Relaxed structures from a DFT study of interstitial H in amorphous In-Ga-Zn oxide (In:Ga:Zn = 4:1:1)

They can include metastable forms and reference structures, such as a clean host or a free molecule. Learned potentials proposed many of the starting structures, and made any amorphous part.

A periodic cell (Ga12HIn48O102Zn12, charge +1), relaxed in HSE06:
175
Lattice="13.0452 0 0 0 13.0452 0 0 0 13.0452" pbc="T T T"
O 3.243 8.425 0.117
Ga 2.589 12.658 0.334
O 9.594 2.485 0.356
O 9.919 5.445 0.359
O 5.389 6.028 0.459
O 7.672 8.07 0.511
O 0.801 9.724 0.488
In 12.609 11.54 0.496
O 7.037 3.514 0.596
O 12.412 4.289 0.615
O 0.346 6.887 0.598
O 8.527 11.166 0.7
In 6.583 12.149 0.723
O 6.046 10.003 0.75
O 2.562 1.41 0.897
O 10.929 8.213 1.046
Zn 10.586 0.978 1.284
In 4.088 10.116 1.271
In 4.52 4.325 1.422
O 12.615 1.621 1.46
O 2.417 4.577 1.452
In 8.785 4.156 1.615
In 11.535 6.206 1.558
O 4.549 12.23 1.585
O 7.501 0.791 1.738
Zn 6.538 6.883 1.824
In 1.574 8.188 1.778
O 1.627 12.109 1.91
In 8.004 9.631 1.984
H 2.974 6.192 2.145
Ga 12.339 3.307 2.225
O 11.983 11.103 2.453
Ga 6.509 2.061 2.636
O 4.794 2.682 2.636
In 1.358 1.016 2.666
O 10.604 3.654 2.694
O 7.92 5.742 2.707
O 2.575 6.679 2.88
O 2.97 9.515 2.871
O 12.933 5.285 3.03
In 11.344 9.076 2.962
O 10.123 0.648 3.127
Ga 1.616 4.655 3.136
Zn 1.004 10.704 3.069
O 5.226 5.486 3.211
O 6.925 8.268 3.216
O 7.064 11.227 3.173
O 0.745 2.923 3.44
O 7.733 3.276 3.391
O 10.761 6.892 3.422
O 0.319 8.792 3.354
In 4.526 12.762 3.525
O 9.362 9.269 3.578
In 8.246 12.876 3.709
O 6.17 0.833 4.089
Ga 6.717 4.779 4.138
In 8.743 7.13 4.074
In 11.385 12.25 4.153
O 0.125 0.236 4.264
O 2.961 0.868 4.274
In 9.729 2.827 4.369
In 6.208 9.74 4.505
Zn 3.933 2.875 4.614
O 2.747 4.56 4.573
In 3.911 6.434 4.56
O 4.504 11.041 4.681
In 11.925 5.75 4.797
Ga 3.205 9.562 4.861
O 1.629 10.763 4.996
O 4.729 8.292 5.087
O 11.614 10.184 5.051
O 9.555 12.002 5.214
O 8.461 1.411 5.308
Zn 13.037 2.365 5.262
O 7.25 6.102 5.324
O 5.758 3.558 5.374
O 10.227 4.679 5.352
O 2.231 8.066 5.599
In 1.629 12.765 5.626
O 11.169 2.099 5.693
In 0.328 9.109 5.66
In 9.604 9.934 5.671
O 12.242 7.407 5.97
In 6.564 1.62 6.056
O 0.066 4.362 6.064
O 9.199 7.834 6.071
O 7.493 10.104 6.092
Zn 4.446 11.727 6.647
O 0.901 1.372 6.689
O 3.449 2.91 6.69
In 2.035 4.492 6.745
O 3.868 5.77 6.73
O 6.055 12.675 6.657
In 9.8 0.842 6.848
O 3.699 9.946 6.935
In 11.033 3.85 7.126
In 7.481 7.063 7.133
Ga 7.347 11.517 7.249
In 3.735 7.842 7.281
O 11.59 12.877 7.268
In 5.207 4.181 7.438
In 10.828 7.528 7.439
O 2.825 12.559 7.385
Zn 2.684 1.528 7.789
O 9.417 2.711 7.837
O 0.225 10.212 7.775
O 6.582 2.597 7.861
O 10.241 9.567 7.972
O 8.569 12.67 7.956
O 10.252 5.609 8.119
Ga 12.746 1.056 8.162
O 5.668 7.787 8.232
O 6.947 5.343 8.393
In 2.457 10.572 8.446
O 12.197 2.792 8.494
In 11.437 11.293 8.608
O 2.323 8.136 8.793
O 1.889 4.675 8.908
O 12.425 7.232 8.851
O 7.265 10.531 8.878
O 8.212 7.768 8.995
In 8.459 3.966 9.131
Zn 0.271 8.938 9.186
O 1.382 1.467 9.253
O 4.424 3.083 9.277
Zn 5.611 9.488 9.279
Ga 8.829 9.496 9.427
Ga 5.953 2.083 9.528
O 6.02 0.299 9.685
O 4.207 10.702 9.659
In 1.308 6.536 9.796
Ga 6.625 6.801 9.819
O 12.29 12.929 9.759
In 0.401 3.29 10.047
In 11.139 5.931 9.996
O 9.756 11.161 10
In 7.901 12.411 9.98
O 1.448 10.916 10.209
O 9.987 4.284 10.546
In 1.314 12.932 10.547
O 5.123 5.739 10.557
O 7.152 3.02 10.66
In 3.428 4.205 10.658
O 12.918 5.203 10.869
O 0.754 8.296 10.984
O 5.833 8.359 11.032
In 4.819 12.177 10.993
O 8.979 0.582 11.245
Zn 11.034 0.655 11.194
O 7.717 6.045 11.19
O 10.801 7.407 11.331
O 8.608 9.256 11.357
O 3.256 0.418 11.456
O 12.182 2.236 11.513
O 2.592 6.006 11.48
O 6.669 11.292 11.576
O 1.723 3.298 11.714
In 2.051 9.698 11.819
In 6.398 4.636 11.962
In 4.362 7.11 12.012
O 11.715 10.35 12.024
In 9.802 11.033 12.143
Ga 6.902 9.435 12.173
In 10.876 3.704 12.288
O 4.527 3.596 12.416
In 9.068 7.184 12.351
O 5.898 0.744 12.548
In 7.772 1.773 12.505
In 12.262 8.418 12.453
O 0.845 12.861 12.531
O 3.367 11.123 12.601
Zn 4.158 1.726 12.705
Zn 0.687 1.869 12.84
In 1.147 5.1 12.789
O 10.951 12.733 12.94

A periodic cell (Ga12HIn48O102Zn12, charge -1), relaxed in r2SCAN:
175
Lattice="13.0452 0 0 0 13.0452 0 0 0 13.0452" pbc="T T T"
O 3.314 8.383 0.202
Ga 2.468 12.716 0.211
O 9.606 2.47 0.327
O 9.867 5.444 0.306
O 5.404 6.002 0.449
In 12.674 11.534 0.441
O 0.856 9.681 0.515
O 7.036 3.439 0.596
O 12.348 4.334 0.565
O 0.338 6.876 0.643
O 7.679 8.024 0.555
O 2.552 1.426 0.826
O 6.07 9.959 0.795
O 8.57 11.161 0.756
In 6.591 12.109 0.801
O 10.913 8.244 1.059
Zn 10.647 0.99 1.249
In 4.112 10.133 1.329
O 12.613 1.679 1.388
In 4.373 4.419 1.445
O 2.297 4.479 1.413
In 11.485 6.208 1.546
In 8.786 4.13 1.583
O 7.522 0.79 1.726
O 4.638 12.183 1.736
Zn 6.533 6.851 1.84
O 1.483 12.165 1.798
In 1.65 8.066 1.858
In 8.01 9.606 2.017
Ga 12.378 3.379 2.204
O 11.945 11.143 2.424
In 1.361 1.111 2.592
Ga 6.484 2.08 2.569
O 4.796 2.74 2.585
O 10.614 3.699 2.655
O 7.962 5.736 2.692
O 2.965 9.511 2.887
O 12.889 5.285 2.998
In 11.377 9.104 2.974
Zn 0.992 10.745 3.006
O 10.138 0.721 3.107
Ga 1.658 4.855 3.122
O 2.439 6.611 3.119
O 5.315 5.498 3.2
O 7.081 11.21 3.224
O 6.927 8.232 3.27
O 0.726 2.977 3.437
O 7.756 3.245 3.353
O 10.786 6.928 3.429
O 0.363 8.873 3.383
O 9.379 9.291 3.598
In 4.543 12.712 3.679
In 8.249 12.896 3.702
O 6.172 0.868 4.072
O 2.974 1.015 4.067
Ga 6.798 4.753 4.121
In 8.769 7.139 4.068
In 11.434 12.311 4.147
O 0.159 0.332 4.258
In 9.751 2.792 4.304
Zn 3.923 2.82 4.517
In 3.944 6.368 4.516
O 2.769 4.441 4.58
In 6.215 9.694 4.595
In 11.942 5.766 4.797
Ga 3.189 9.614 4.758
O 4.518 10.961 4.796
O 1.657 10.936 4.945
O 4.679 8.264 5.134
O 11.616 10.242 5.064
Zn 13.041 2.36 5.217
O 9.588 12.062 5.199
O 8.44 1.423 5.303
O 5.791 3.544 5.338
O 10.193 4.695 5.31
O 7.399 5.996 5.368
In 1.756 12.927 5.595
O 11.166 2.103 5.676
In 0.346 9.294 5.732
In 9.595 9.985 5.677
O 12.453 7.421 5.928
O 2.266 8.489 5.902
O 9.389 7.826 6.019
H 3.543 0.079 6.13
In 6.54 1.599 6.075
O 0.035 4.366 6.073
O 7.534 10.123 6.119
O 0.974 1.44 6.705
In 2.042 4.403 6.718
O 3.863 5.787 6.681
O 6.039 12.672 6.683
In 9.788 0.793 6.807
O 3.53 2.89 6.785
Zn 4.287 11.919 6.956
In 10.974 3.856 7.081
In 8.184 6.541 7.225
O 11.62 12.894 7.196
In 5.244 4.225 7.319
In 3.885 7.886 7.269
Ga 7.276 11.483 7.31
In 11.068 7.731 7.377
O 4.256 10.076 7.521
O 9.32 2.7 7.748
O 0.072 10.139 7.836
O 6.441 2.542 7.944
O 10.219 5.782 7.945
O 10.171 9.627 7.93
O 8.581 12.605 7.973
Ga 12.76 1.089 8.128
Zn 2.859 1.587 8.137
O 6.99 5.202 8.387
O 5.632 7.687 8.412
O 2.719 12.509 8.391
O 12.087 2.799 8.456
In 11.389 11.332 8.582
In 2.537 10.352 8.687
O 2.417 8.132 8.797
O 1.877 4.688 8.883
O 12.405 7.356 8.929
O 7.185 10.476 8.931
O 8.285 7.676 9.024
In 8.322 3.688 9.217
O 1.261 1.596 9.292
Zn 5.475 9.448 9.277
O 4.136 2.654 9.448
Ga 8.777 9.445 9.416
Zn 0.131 9.13 9.485
Ga 5.785 1.902 9.577
O 5.955 0.107 9.666
In 1.307 6.58 9.739
O 12.272 12.929 9.707
Ga 6.583 6.754 9.768
In 11.038 6.001 9.922
In 0.302 3.346 10.014
O 9.722 11.106 10.032
In 7.894 12.346 10.024
O 4.003 10.258 10.308
O 1.243 10.752 10.301
In 1.445 12.844 10.31
O 9.946 4.279 10.427
O 5.088 5.596 10.512
O 7.005 2.871 10.694
In 3.373 4.145 10.654
O 12.83 5.247 10.803
O 0.825 8.207 11.066
O 5.881 8.241 11.102
In 4.795 12.061 11.105
O 8.984 0.624 11.179
Zn 11.061 0.612 11.164
O 7.679 5.956 11.152
O 3.265 0.385 11.445
O 10.809 7.401 11.369
O 8.589 9.2 11.371
O 12.094 2.257 11.462
O 2.575 5.994 11.461
O 6.702 11.245 11.641
O 1.636 3.32 11.698
In 2.212 9.635 11.832
In 6.344 4.579 11.989
In 4.353 7.064 11.985
O 11.751 10.313 11.972
In 10.832 3.741 12.225
Ga 6.881 9.373 12.204
In 9.824 10.951 12.178
In 9.013 7.156 12.296
O 0.799 12.9 12.333
In 7.774 1.698 12.54
O 4.469 3.584 12.452
In 12.32 8.401 12.512
O 5.875 0.675 12.562
Zn 4.173 1.709 12.72
Zn 0.631 1.866 12.719
O 3.347 11.173 12.74
In 1.111 5.115 12.773
O 10.955 12.709 12.915

A periodic cell (Ga12HIn48O102Zn12, charge -1), relaxed in HSE06:
175
Lattice="13.0452 0 0 0 13.0452 0 0 0 13.0452" pbc="T T T"
O 3.3 8.374 0.182
Ga 2.451 12.704 0.203
O 9.604 2.481 0.32
O 9.869 5.444 0.315
O 5.406 6 0.455
O 7.709 8.022 0.545
O 0.823 9.665 0.54
In 12.65 11.537 0.454
O 7.06 3.443 0.581
O 12.346 4.339 0.581
O 0.344 6.869 0.64
O 6.074 9.943 0.789
O 8.573 11.131 0.751
In 6.62 12.098 0.797
O 2.538 1.405 0.85
O 10.947 8.223 1.069
Zn 10.634 1 1.254
In 4.114 10.114 1.289
O 12.605 1.686 1.395
O 2.306 4.497 1.431
In 4.373 4.43 1.451
In 11.494 6.207 1.548
In 8.794 4.131 1.585
O 7.526 0.779 1.732
O 4.658 12.159 1.698
Zn 6.554 6.855 1.828
O 1.46 12.168 1.792
In 1.633 8.06 1.865
In 8.014 9.594 2.014
Ga 12.371 3.38 2.217
O 11.933 11.137 2.422
In 1.334 1.1 2.596
Ga 6.505 2.08 2.567
O 4.817 2.741 2.559
O 10.602 3.669 2.662
O 7.961 5.731 2.695
O 2.967 9.512 2.851
O 12.881 5.271 3.017
In 11.379 9.098 2.963
Zn 0.977 10.745 2.997
O 10.125 0.704 3.115
Ga 1.652 4.855 3.136
O 2.418 6.617 3.136
O 5.303 5.501 3.214
O 7.096 11.201 3.219
O 6.939 8.232 3.269
O 0.715 2.961 3.445
O 7.76 3.25 3.353
O 10.785 6.908 3.424
O 0.357 8.875 3.379
O 9.384 9.267 3.578
In 4.538 12.737 3.605
In 8.247 12.889 3.713
O 6.164 0.866 4.063
O 2.976 0.997 4.068
Ga 6.801 4.766 4.11
In 8.782 7.133 4.066
In 11.412 12.297 4.134
O 0.141 0.308 4.251
In 9.75 2.794 4.317
Zn 3.927 2.836 4.468
In 3.93 6.383 4.511
O 2.769 4.437 4.581
In 6.216 9.69 4.574
Ga 3.175 9.603 4.718
O 4.511 10.98 4.738
In 11.941 5.776 4.811
O 1.658 10.934 4.938
O 11.597 10.236 5.03
O 4.661 8.291 5.097
Zn 13.035 2.368 5.244
O 9.576 12.047 5.192
O 8.437 1.427 5.311
O 5.779 3.541 5.315
O 10.217 4.687 5.324
O 7.434 5.98 5.369
In 9.586 9.969 5.65
In 1.736 12.925 5.576
O 11.151 2.116 5.692
In 0.33 9.3 5.708
O 12.437 7.436 5.915
O 2.25 8.487 5.87
O 9.418 7.824 6.01
In 6.536 1.608 6.062
O 0.055 4.375 6.082
O 7.526 10.132 6.094
H 3.474 0.052 6.219
O 0.949 1.4 6.71
In 2.045 4.414 6.737
O 3.851 5.818 6.658
Zn 4.375 11.821 6.699
O 6.084 12.675 6.657
In 9.775 0.829 6.829
O 3.519 2.93 6.856
In 10.971 3.865 7.096
In 8.245 6.523 7.216
O 11.572 12.918 7.241
In 5.249 4.254 7.267
In 3.813 7.915 7.271
Ga 7.314 11.49 7.298
In 11.114 7.796 7.401
O 4.27 10.074 7.462
O 9.303 2.741 7.773
O 12.875 10.047 7.766
O 6.383 2.557 7.908
O 10.09 9.611 7.946
O 10.235 5.819 7.952
O 8.595 12.617 7.978
Ga 12.749 1.09 8.148
Zn 2.877 1.581 8.205
O 6.989 5.21 8.358
O 12.089 2.816 8.46
O 5.503 7.668 8.464
O 2.684 12.566 8.508
In 11.345 11.323 8.582
O 2.343 8.22 8.801
In 2.762 10.478 8.797
O 1.896 4.709 8.903
O 12.461 7.287 8.902
O 7.207 10.494 8.917
O 8.185 7.683 8.989
In 8.342 3.749 9.249
O 1.23 1.616 9.315
Zn 0.343 9.081 9.329
Zn 5.557 9.424 9.29
Ga 8.759 9.432 9.407
O 4.122 2.593 9.549
Ga 5.803 1.927 9.561
O 6.005 0.141 9.689
Ga 6.556 6.733 9.744
O 12.277 12.905 9.713
In 1.325 6.566 9.778
In 11.091 6.002 9.915
In 0.297 3.349 10.031
O 9.721 11.113 10.048
In 7.918 12.357 10.022
O 4.172 10.322 10.324
O 1.312 10.726 10.268
In 1.424 12.846 10.316
O 9.976 4.31 10.437
O 5.084 5.578 10.53
O 7.02 2.895 10.677
In 3.374 4.135 10.675
O 12.848 5.238 10.827
O 7.671 5.926 11.128
O 0.804 8.206 11.063
O 5.897 8.216 11.13
In 4.85 12.126 11.133
O 8.981 0.641 11.18
Zn 11.067 0.61 11.171
O 8.59 9.184 11.349
O 10.791 7.384 11.358
O 3.266 0.363 11.499
O 12.087 2.269 11.47
O 2.587 5.987 11.478
O 1.633 3.328 11.716
O 6.741 11.259 11.659
In 2.13 9.625 11.886
In 6.336 4.573 11.993
In 4.362 7.059 11.994
O 11.732 10.307 12.031
In 10.835 3.749 12.237
Ga 6.895 9.374 12.201
In 9.817 10.947 12.177
In 8.994 7.124 12.263
O 0.783 12.885 12.329
In 7.778 1.707 12.528
O 4.471 3.588 12.477
In 12.297 8.386 12.49
O 5.891 0.68 12.578
Zn 4.163 1.712 12.742
Zn 0.623 1.861 12.727
O 3.299 11.141 12.738
In 1.116 5.11 12.79
O 10.941 12.708 12.922

A periodic cell (Ga12HIn48O102Zn12, charge -1), relaxed in r2SCAN:
175
Lattice="13.0452 0 0 0 13.0452 0 0 0 13.0452" pbc="T T T"
O 3.3 8.469 0.093
O 9.592 2.486 0.336
Ga 2.495 12.742 0.3
O 9.876 5.447 0.364
In 12.632 11.534 0.426
O 5.352 6.036 0.454
O 7.648 8.032 0.531
O 0.871 9.742 0.493
O 6.993 3.461 0.64
O 12.374 4.318 0.596
O 0.347 6.866 0.643
O 6.082 9.996 0.741
O 8.575 11.18 0.764
In 6.597 12.142 0.775
O 2.541 1.454 0.892
O 10.893 8.231 1.077
Zn 10.629 1.003 1.252
In 4.128 10.158 1.258
O 12.609 1.641 1.45
O 2.245 4.394 1.377
In 4.33 4.435 1.464
In 8.772 4.128 1.619
In 11.502 6.183 1.581
O 7.495 0.823 1.703
O 4.617 12.209 1.695
Zn 6.506 6.847 1.841
In 1.729 8.047 1.761
O 1.585 12.153 1.867
In 8.011 9.599 1.987
Ga 12.385 3.345 2.24
O 11.948 11.092 2.386
Ga 6.446 2.109 2.56
O 4.731 2.731 2.626
In 1.375 1.046 2.719
O 10.613 3.666 2.668
O 7.936 5.735 2.701
O 3.119 9.353 2.802
Zn 0.956 10.681 2.903
O 12.885 5.246 3.031
O 2.509 6.55 2.953
In 11.337 9.07 2.987
O 10.114 0.68 3.093
Ga 1.657 4.842 3.088
O 5.273 5.492 3.193
O 6.919 8.241 3.221
O 7.062 11.223 3.182
O 0.362 8.775 3.266
O 7.72 3.251 3.383
O 0.734 2.919 3.484
O 10.778 6.913 3.453
O 9.344 9.28 3.608
In 4.522 12.732 3.635
In 8.224 12.903 3.698
O 6.171 0.867 4.043
Ga 6.728 4.752 4.147
In 8.743 7.111 4.087
In 11.377 12.248 4.104
O 0.129 0.174 4.278
O 2.949 0.851 4.331
In 9.749 2.793 4.333
In 3.891 6.41 4.494
In 6.254 9.715 4.54
Zn 3.875 2.826 4.603
O 2.733 4.491 4.576
Ga 3.256 9.514 4.658
O 1.757 10.761 4.725
In 11.915 5.732 4.828
O 4.514 10.971 4.782
O 11.64 10.153 5.017
O 4.782 8.266 5.116
O 9.568 12.025 5.196
O 8.455 1.409 5.302
Zn 0.007 2.348 5.261
O 10.175 4.669 5.317
O 7.271 6.06 5.341
O 5.756 3.548 5.378
In 0.428 9.072 5.475
O 11.174 2.079 5.693
O 2.351 8.185 5.651
In 9.603 9.96 5.704
In 1.548 12.595 5.719
In 6.552 1.631 6.042
O 12.37 7.389 5.987
O 9.26 7.8 6.05
O 0.038 4.348 6.075
O 7.506 10.097 6.122
O 6.071 12.676 6.579
O 0.869 1.305 6.682
O 3.452 2.885 6.684
In 2.039 4.496 6.72
O 3.906 5.756 6.684
Zn 4.452 11.724 6.706
In 9.786 0.802 6.832
In 10.994 3.87 7.11
In 7.639 6.948 7.183
In 3.937 7.83 7.219
O 0.86 10.404 7.183
Ga 7.299 11.496 7.28
O 11.55 12.845 7.332
In 5.21 4.172 7.436
In 10.925 7.695 7.43
O 2.861 12.527 7.424
O 4.307 9.96 7.489
Zn 2.672 1.49 7.74
O 9.393 2.688 7.816
H 0.096 10.408 7.798
O 6.558 2.538 7.909
O 10.015 9.649 7.889
O 10.397 5.72 8.019
O 8.525 12.658 7.982
Ga 12.7 1.08 8.166
O 5.812 7.675 8.256
O 6.992 5.256 8.412
O 12.158 2.821 8.47
In 2.541 10.312 8.56
O 2.559 8.118 8.78
In 11.283 11.364 8.822
O 1.843 4.791 8.862
O 7.135 10.514 8.908
O 12.351 7.629 8.991
O 8.316 7.683 9.075
O 1.374 1.536 9.207
In 8.38 3.81 9.185
Zn 5.459 9.478 9.224
O 4.357 3.085 9.261
Ga 8.719 9.486 9.407
Ga 5.832 2.03 9.549
O 5.88 0.226 9.659
In 1.238 6.759 9.694
O 12.227 0.067 9.825
Ga 6.639 6.766 9.828
Zn 12.642 9.48 9.927
In 0.368 3.37 9.992
In 11.093 6.039 9.952
In 7.813 12.44 10.014
O 1.292 10.923 10.142
O 9.562 11.185 10.081
O 3.984 10.391 10.21
O 9.954 4.336 10.484
O 5.107 5.71 10.529
In 1.292 12.974 10.473
In 3.37 4.276 10.605
O 7.043 2.954 10.7
O 12.889 5.297 10.795
O 5.862 8.319 11.01
O 0.802 8.375 11.051
In 4.775 12.158 11.113
O 8.94 0.685 11.195
Zn 10.972 0.754 11.216
O 7.686 5.991 11.232
O 3.209 0.47 11.413
O 2.541 6.079 11.434
O 10.857 7.392 11.447
O 8.594 9.208 11.378
O 12.148 2.32 11.514
O 6.686 11.303 11.617
O 1.687 3.32 11.655
In 2.23 9.749 11.724
O 11.748 10.29 11.888
In 6.327 4.614 12.012
In 4.346 7.115 11.964
Ga 6.881 9.405 12.159
In 9.795 10.972 12.171
In 10.832 3.774 12.258
In 9.049 7.172 12.347
O 4.443 3.642 12.425
In 7.735 1.755 12.542
O 0.793 12.923 12.471
O 5.82 0.718 12.552
In 12.348 8.398 12.593
Zn 4.111 1.778 12.699
In 1.109 5.117 12.73
O 3.355 11.242 12.691
Zn 0.647 1.939 12.821
O 10.933 12.709 12.905

A periodic cell (Ga12HIn48O102Zn12, charge -1), relaxed in HSE06:
175
Lattice="13.0452 0 0 0 13.0452 0 0 0 13.0452" pbc="T T T"
O 3.295 8.477 0.068
O 9.594 2.496 0.332
Ga 2.471 12.739 0.292
O 9.886 5.454 0.378
In 12.61 11.539 0.435
O 5.355 6.039 0.457
O 7.685 8.041 0.532
O 0.869 9.742 0.485
O 7.031 3.487 0.606
O 12.382 4.329 0.606
O 0.361 6.873 0.627
O 6.084 9.988 0.731
O 8.55 11.167 0.742
In 6.6 12.144 0.771
O 2.536 1.442 0.9
O 10.938 8.211 1.091
In 4.134 10.153 1.236
Zn 10.62 1.018 1.268
O 2.269 4.427 1.38
O 12.607 1.655 1.452
In 4.349 4.434 1.458
In 8.779 4.133 1.625
In 11.518 6.193 1.58
O 7.496 0.816 1.719
O 4.644 12.182 1.708
Zn 6.531 6.853 1.83
In 1.719 8.063 1.756
O 1.563 12.162 1.861
In 8.015 9.603 1.989
Ga 12.382 3.351 2.249
O 11.94 11.083 2.39
Ga 6.46 2.09 2.59
O 4.758 2.737 2.608
In 1.354 1.043 2.715
O 10.604 3.629 2.677
O 7.934 5.729 2.708
O 3.116 9.367 2.777
Zn 0.94 10.695 2.912
O 12.882 5.241 3.036
O 2.488 6.579 2.966
In 11.342 9.058 2.991
O 10.11 0.656 3.106
Ga 1.659 4.867 3.081
O 5.263 5.487 3.2
O 6.929 8.248 3.222
O 7.089 11.21 3.193
O 0.36 8.779 3.267
O 7.723 3.253 3.387
O 0.719 2.907 3.49
O 10.771 6.891 3.452
O 9.355 9.264 3.597
In 4.517 12.728 3.627
In 8.233 12.887 3.71
O 6.165 0.849 4.054
Ga 6.721 4.75 4.146
In 8.741 7.11 4.082
In 11.369 12.228 4.104
O 0.122 0.142 4.269
O 2.946 0.843 4.306
In 9.75 2.783 4.35
In 3.885 6.415 4.481
In 6.255 9.713 4.536
Zn 3.873 2.846 4.596
O 2.725 4.505 4.565
Ga 3.249 9.512 4.634
O 1.755 10.758 4.725
In 11.915 5.731 4.829
O 4.516 10.963 4.76
O 11.637 10.14 5.017
O 4.772 8.267 5.093
O 9.575 12.005 5.195
O 8.456 1.4 5.311
Zn 13.042 2.363 5.281
O 10.205 4.647 5.327
O 7.28 6.047 5.341
O 5.748 3.53 5.372
In 0.429 9.066 5.474
O 2.351 8.19 5.639
O 11.16 2.076 5.715
In 9.604 9.947 5.705
In 1.555 12.601 5.69
In 6.551 1.612 6.041
O 12.34 7.4 5.971
O 9.237 7.789 6.045
O 0.052 4.363 6.08
O 7.509 10.114 6.104
O 6.054 12.669 6.583
O 0.835 1.274 6.684
O 3.424 2.903 6.688
In 2.042 4.514 6.723
O 3.906 5.757 6.668
Zn 4.439 11.706 6.69
In 9.772 0.816 6.864
In 10.991 3.867 7.124
In 7.618 6.941 7.179
In 3.927 7.829 7.203
O 0.883 10.359 7.19
Ga 7.295 11.502 7.272
In 5.202 4.162 7.424
In 10.907 7.671 7.423
O 2.857 12.54 7.372
O 11.504 12.857 7.398
O 4.284 9.948 7.483
Zn 2.638 1.48 7.71
O 9.391 2.706 7.848
H 0.113 10.41 7.783
O 6.532 2.532 7.88
O 10.003 9.607 7.883
O 10.39 5.71 8.04
O 8.48 12.694 7.981
Ga 12.685 1.082 8.185
O 5.793 7.665 8.241
O 6.991 5.253 8.41
O 12.175 2.837 8.472
In 2.544 10.281 8.579
O 2.56 8.098 8.77
O 1.851 4.798 8.863
O 7.139 10.519 8.895
In 11.326 11.354 8.875
O 12.372 7.541 8.953
O 8.277 7.69 9.061
O 1.375 1.537 9.211
In 8.4 3.854 9.203
Zn 5.465 9.475 9.213
O 4.389 3.13 9.27
Ga 8.718 9.489 9.392
Ga 5.85 2.052 9.539
O 5.884 0.254 9.691
In 1.261 6.745 9.704
O 12.242 0.085 9.849
Ga 6.636 6.778 9.829
Zn 12.623 9.386 9.824
In 0.382 3.371 9.997
In 11.125 6.026 9.959
In 7.807 12.445 10.011
O 9.557 11.198 10.07
O 4.008 10.398 10.202
O 1.356 10.957 10.151
O 9.967 4.355 10.508
O 5.114 5.722 10.55
In 1.297 12.984 10.479
In 3.384 4.282 10.619
O 7.063 2.972 10.685
O 12.911 5.294 10.798
O 5.868 8.315 11.018
O 0.787 8.39 11.024
In 4.77 12.157 11.107
O 8.923 0.672 11.213
Zn 10.977 0.765 11.237
O 7.688 5.998 11.23
O 3.211 0.461 11.431
O 2.554 6.078 11.438
O 10.859 7.391 11.435
O 8.594 9.216 11.361
O 12.147 2.346 11.518
O 6.673 11.31 11.609
O 1.695 3.334 11.655
In 2.198 9.767 11.737
In 6.335 4.621 12.004
In 4.355 7.121 11.973
O 11.703 10.298 11.98
Ga 6.891 9.418 12.15
In 9.777 10.998 12.161
In 10.835 3.784 12.278
In 9.053 7.17 12.331
O 4.459 3.639 12.428
In 7.736 1.766 12.54
O 0.778 12.92 12.468
O 5.838 0.723 12.573
In 12.346 8.409 12.582
Zn 4.12 1.771 12.718
In 1.118 5.121 12.732
O 3.345 11.243 12.697
Zn 0.638 1.94 12.824
O 10.922 12.723 12.92
